Relaxed structures: Fe(110) on SnO2-ended BaSnO3(001) (cubic perovskite structure)

The metal film is strained to fit the substrate, and the learned potential PET-MAD placed it. DFT then relaxed the substrate's upper half and the film's two nearest planes, with the rest of the film rigid.

The interface (12 Ba, 72 Fe, 36 O and 12 Sn atoms), relaxed in r2SCAN+rVV10:
132
Lattice="4.1183 8.2366 0 -8.2366 8.2366 0 0 0 24.9507" pbc="T T F"
O -2.059 2.059 5.5
O -6.177 6.178 5.5
O -2.059 6.178 5.5
O 2.059 6.178 5.5
O -6.177 10.296 5.5
O -2.059 10.296 5.5
Ba 0 0 5.596
Ba -4.118 4.118 5.596
Ba 0 4.118 5.596
Ba -4.118 8.236 5.596
Ba 0 8.236 5.596
Ba -4.118 12.355 5.596
Sn -2.059 2.059 7.537
O 0 2.059 7.537
O -2.059 4.118 7.537
O 2.059 4.118 7.537
Sn -6.178 6.177 7.537
O -4.118 6.177 7.537
Sn -2.059 6.177 7.537
O 0 6.177 7.537
Sn 2.059 6.177 7.537
O -6.177 8.237 7.537
O -2.059 8.237 7.537
O 2.059 8.237 7.537
Sn -6.177 10.296 7.537
O -4.118 10.296 7.537
Sn -2.059 10.296 7.537
O 0 10.296 7.537
O -2.059 12.355 7.537
O -4.118 14.414 7.537
Ba -4.141 8.12 9.543
Ba 0.001 8.23 9.548
Ba 0.02 0.046 9.648
Ba -4.101 4.123 9.642
O 2.062 6.138 9.593
O -2.041 6.196 9.649
O -6.392 10.341 9.63
O -1.811 10.338 9.613
Ba -4.127 12.396 9.552
O -2.068 14.39 9.629
O -2.076 2.109 9.679
Ba -0.007 4.109 9.666
O -4.101 10.176 10.993
Sn 2.075 6.227 11.616
O 1.803 8.243 11.593
Sn -2.202 10.28 11.63
O 0.054 5.94 11.727
O -4.119 6.066 11.659
Sn -2.024 6.24 11.733
O -6.116 8.221 11.705
O -1.599 8.301 11.717
Sn -5.993 10.29 11.664
Sn 2.018 10.291 11.734
Sn -2.066 14.392 11.706
O -4.132 14.719 11.693
O -1.965 4.129 11.832
O -2.498 12.349 11.768
O -5.96 12.418 11.831
O 0.055 2.007 12.009
O -0.107 10.654 12.105
Fe -0.454 8.442 13.652
Fe -3.245 12.106 13.75
Fe -4.055 14.863 13.749
Fe -1.367 3.924 13.83
Fe -3.592 4.9 13.81
Fe 0.251 5.762 13.762
Fe -6.468 8.425 13.788
Fe -0.577 1.15 13.87
Fe 0.99 2.965 13.885
Fe -4.228 7.524 13.857
Fe -0.983 11.209 13.909
Fe -5.639 12.98 13.86
Fe 1.892 7.606 13.951
Fe -2.667 9.357 14.108
Fe -4.904 10.286 14.129
Fe 1.226 10.245 14.179
Fe -1.748 13.955 14.241
Fe -1.988 6.683 14.261
Fe 0.677 4.355 15.924
Fe 2.282 6.17 15.92
Fe -0.004 7.106 15.945
Fe 3.877 8.005 15.933
Fe -3.671 13.499 15.939
Fe -0.921 2.531 15.962
Fe -3.214 3.465 15.988
Fe -1.585 5.23 16.011
Fe -3.906 6.176 16.006
Fe -6.215 7.137 16.009
Fe -4.586 8.915 16.013
Fe 1.611 8.903 16.025
Fe -6.878 9.83 15.958
Fe -0.687 9.831 15.973
Fe -2.991 10.79 16.007
Fe -5.286 11.697 15.989
Fe -1.369 12.547 16.032
Fe -2.304 8.036 16.081
Fe -0.575 1.15 18.021
Fe 1.027 2.981 18.021
Fe -1.261 3.896 18.021
Fe -3.549 4.811 18.021
Fe 0.34 5.726 18.021
Fe -1.948 6.641 18.021
Fe -4.235 7.557 18.021
Fe 1.942 7.557 18.021
Fe -6.523 8.472 18.021
Fe -0.346 8.472 18.021
Fe -2.634 9.387 18.021
Fe -4.922 10.302 18.021
Fe 1.256 10.302 18.021
Fe -1.032 11.217 18.021
Fe -3.32 12.132 18.021
Fe -5.608 13.048 18.021
Fe -1.719 13.963 18.021
Fe -4.007 14.878 18.021
Fe -0.918 2.523 20.04
Fe -3.206 3.438 20.04
Fe 0.684 4.353 20.04
Fe -1.604 5.269 20.04
Fe -3.892 6.184 20.04
Fe 2.285 6.184 20.04
Fe -6.18 7.099 20.04
Fe -0.003 7.099 20.04
Fe -2.291 8.014 20.04
Fe 3.887 8.014 20.04
Fe -4.579 8.929 20.04
Fe 1.599 8.929 20.04
Fe -6.867 9.845 20.04
Fe -0.689 9.845 20.04
Fe -2.977 10.76 20.04
Fe -5.265 11.675 20.04
Fe -1.376 12.59 20.04
Fe -3.664 13.505 20.04

The substrate's slab alone (12 Ba, 36 O and 12 Sn atoms), relaxed in r2SCAN+rVV10:
60
Lattice="4.1183 8.2366 0 -8.2366 8.2366 0 0 0 24.9507" pbc="T T F"
O -2.059 2.059 5.5
O -6.177 6.178 5.5
O -2.059 6.178 5.5
O 2.059 6.178 5.5
O -6.177 10.296 5.5
O -2.059 10.296 5.5
Ba 0 0 5.596
Ba -4.118 4.118 5.596
Ba 0 4.118 5.596
Ba -4.118 8.236 5.596
Ba 0 8.236 5.596
Ba -4.118 12.355 5.596
Sn -2.059 2.059 7.537
O 0 2.059 7.537
O -2.059 4.118 7.537
O 2.059 4.118 7.537
Sn -6.178 6.177 7.537
O -4.118 6.177 7.537
Sn -2.059 6.177 7.537
O 0 6.177 7.537
Sn 2.059 6.177 7.537
O -6.177 8.237 7.537
O -2.059 8.237 7.537
O 2.059 8.237 7.537
Sn -6.177 10.296 7.537
O -4.118 10.296 7.537
Sn -2.059 10.296 7.537
O 0 10.296 7.537
O -2.059 12.355 7.537
O -4.118 14.414 7.537
O -2.059 2.059 9.612
O -6.178 6.177 9.612
O -2.059 6.177 9.612
O 2.059 6.177 9.612
O -6.178 10.295 9.612
O -2.06 10.295 9.612
Ba 0 0 9.661
Ba -4.119 4.118 9.661
Ba 0 4.118 9.661
Ba -4.119 8.236 9.661
Ba 0 8.236 9.661
Ba -4.119 12.355 9.661
Sn -2.06 6.177 11.629
Sn 2.058 6.177 11.629
Sn -6.178 10.295 11.629
Sn -2.06 10.295 11.629
Sn 2.058 10.295 11.629
Sn -2.06 14.413 11.629
O -0.001 2.058 11.654
O -2.06 4.117 11.654
O 2.058 4.118 11.654
O -4.119 6.176 11.654
O -0.001 6.176 11.654
O -6.178 8.236 11.654
O -2.06 8.236 11.654
O 2.058 8.236 11.654
O -4.119 10.294 11.654
O -0.001 10.294 11.654
O -2.06 12.354 11.654
O -4.119 14.413 11.654

The strained film alone (72 Fe atoms), relaxed in r2SCAN+rVV10:
72
Lattice="4.1183 8.2366 0 -8.2366 8.2366 0 0 0 24.9507" pbc="T T F"
Fe -0.15 1.251 13.887
Fe 1.451 3.081 13.887
Fe -0.837 3.997 13.887
Fe -3.125 4.912 13.887
Fe -5.412 5.827 13.887
Fe 0.765 5.827 13.887
Fe -1.523 6.742 13.887
Fe -3.811 7.657 13.887
Fe 2.366 7.657 13.887
Fe -6.099 8.572 13.887
Fe 0.079 8.572 13.887
Fe -2.209 9.488 13.887
Fe -4.497 10.403 13.887
Fe 1.68 10.403 13.887
Fe -0.608 11.318 13.887
Fe -2.896 12.233 13.887
Fe -5.184 13.148 13.887
Fe -3.582 14.979 13.887
Fe -0.496 2.622 15.903
Fe -2.784 3.538 15.903
Fe 1.105 4.453 15.903
Fe -1.183 5.368 15.903
Fe -3.471 6.283 15.903
Fe 2.707 6.283 15.903
Fe -5.758 7.198 15.903
Fe 0.419 7.198 15.903
Fe -8.046 8.113 15.903
Fe -1.869 8.113 15.903
Fe -4.157 9.029 15.903
Fe 2.021 9.029 15.903
Fe -6.445 9.944 15.903
Fe -0.267 9.944 15.903
Fe -2.555 10.859 15.903
Fe -4.843 11.774 15.903
Fe -0.954 12.689 15.903
Fe -3.242 13.604 15.903
Fe -0.166 1.245 17.937
Fe 1.435 3.075 17.937
Fe -0.853 3.99 17.937
Fe -3.141 4.906 17.937
Fe -5.429 5.821 17.937
Fe 0.749 5.821 17.937
Fe -1.539 6.736 17.937
Fe -3.827 7.651 17.937
Fe 2.35 7.651 17.937
Fe -6.115 8.566 17.937
Fe 0.062 8.566 17.937
Fe -2.226 9.482 17.937
Fe -4.513 10.397 17.937
Fe 1.664 10.397 17.937
Fe -0.624 11.312 17.937
Fe -2.912 12.227 17.937
Fe -5.2 13.142 17.937
Fe -3.598 14.973 17.937
Fe -0.51 2.618 19.956
Fe -2.798 3.533 19.956
Fe 1.092 4.448 19.956
Fe -1.196 5.363 19.956
Fe -3.484 6.278 19.956
Fe 2.693 6.278 19.956
Fe -5.772 7.194 19.956
Fe 0.405 7.194 19.956
Fe -8.06 8.109 19.956
Fe -1.882 8.109 19.956
Fe -4.17 9.024 19.956
Fe 2.007 9.024 19.956
Fe -6.458 9.939 19.956
Fe -0.281 9.939 19.956
Fe -2.569 10.854 19.956
Fe -4.857 11.769 19.956
Fe -0.967 12.685 19.956
Fe -3.255 13.6 19.956
